Relaxed structures from a DFT study of the aqueous cleavage of the Si-Si bond of Si(SiH3)2F-SiH3 (a cluster model of silicon) by water; 3 further explicit waters

They can include metastable forms and fragments. Learned potentials proposed many of the starting structures.

The reactants' complex (1 F, 17 H, 4 O and 4 Si atoms, singlet), relaxed in B3LYP-D4 in a continuum of water:
26
pbc="F F F"
F 3.647 0.315 -0.947
Si 2.14 0.003 -0.291
Si 0.673 1.285 -1.616
Si 2.292 0.727 1.942
Si 1.862 -2.32 -0.548
O -0.323 -0.57 0.808
O -3.57 0.899 -0.643
O -1.931 1.49 1.471
O -2.2 -1.456 -1.03
H 1.471 2.072 -2.596
H -0.116 2.235 -0.791
H -0.267 0.42 -2.373
H 3.656 1.261 2.214
H 2.041 -0.394 2.885
H 1.311 1.807 2.219
H 0.801 -2.621 -1.545
H 1.495 -2.963 0.74
H 3.133 -2.928 -1.026
H -0.297 -1.184 1.559
H -0.871 0.201 1.121
H -3.157 0.023 -0.85
H -4.488 0.698 -0.406
H -1.479 2.326 1.279
H -2.577 1.37 0.73
H -1.474 -1.225 -0.403
H -1.775 -1.47 -1.902

The products' complex (1 F, 17 H, 4 O and 4 Si atoms, singlet), relaxed in B3LYP-D4 in a continuum of water:
26
pbc="F F F"
F 1.615 -0.745 2.88
Si 1.473 -0.216 1.329
Si 2.401 1.946 1.27
Si 2.518 -1.871 0.009
Si -0.187 0.133 -2.517
O -0.123 -0.067 0.998
O -1.833 -1.955 0.42
O -3.749 -0.063 -0.03
O -1.967 1.934 0.651
H 1.626 2.853 2.158
H 3.813 1.904 1.733
H 2.365 2.474 -0.117
H 3.794 -2.285 0.65
H 1.633 -3.059 -0.125
H 2.814 -1.331 -1.342
H -1.529 0.665 -2.186
H 0.858 0.964 -1.873
H 0.004 0.162 -3.989
H -0.075 -1.267 -2.041
H -2.587 -1.352 0.188
H -1.592 -2.394 -0.41
H -0.717 -0.854 0.782
H -3.978 0.046 -0.965
H -3.183 0.719 0.187
H -1.229 1.308 0.838
H -2.166 2.351 1.503

An intermediate (1 F, 17 H, 4 O and 4 Si atoms, singlet), relaxed in B3LYP-D4 in a continuum of water:
26
pbc="F F F"
F 2.764 -0.036 -1.734
Si 1.151 0.34 -0.962
Si 0.211 0.253 -3.117
Si 1.952 2.376 -0.098
Si 1.495 -1.627 0.28
O -0.523 0.633 -0.127
O -2.363 -1.271 -0.114
O -0.834 0.656 2.492
O -2.377 -1.292 2.383
H 0.149 -1.155 -3.609
H -1.179 0.79 -3.19
H 1.024 1.008 -4.113
H 0.958 3.474 -0.285
H 3.237 2.841 -0.692
H 2.173 2.269 1.375
H 2.773 -1.532 1.045
H 0.432 -1.976 1.263
H 1.641 -2.799 -0.631
H -0.989 1.417 -0.459
H -0.635 0.709 1.505
H -2.006 -2.082 -0.51
H -1.648 -0.57 -0.216
H -3.257 -1.052 2.724
H 0.011 0.459 2.926
H -2.439 -1.368 1.328
H -1.721 -0.464 2.536

An intermediate (1 F, 17 H, 4 O and 4 Si atoms, singlet), relaxed in B3LYP-D4 in a continuum of water:
26
pbc="F F F"
F -1.228 0.946 -1.838
Si -0.068 1.251 -0.55
Si -1.451 2.926 0.368
Si 1.594 1.86 -2.109
Si 1.503 1.327 1.331
O -0.907 -4.075 0.294
O -0.38 -0.484 -0.186
O -1.899 -2.156 -1.341
O 0.623 -2.092 1.616
H -2.461 2.284 1.262
H -0.682 3.885 1.211
H -2.214 3.725 -0.634
H 1.088 2.523 -3.346
H 2.614 2.762 -1.503
H 2.316 0.629 -2.545
H 2.702 0.433 1.225
H 0.929 1.033 2.684
H 2.056 2.712 1.433
H -0.369 -3.475 0.855
H -1.541 -4.49 0.9
H 0.055 -1.022 0.542
H -1.015 -1.092 -0.73
H -1.651 -2.344 -2.259
H -1.614 -2.95 -0.816
H 1.585 -2.227 1.594
H 0.413 -1.893 2.543
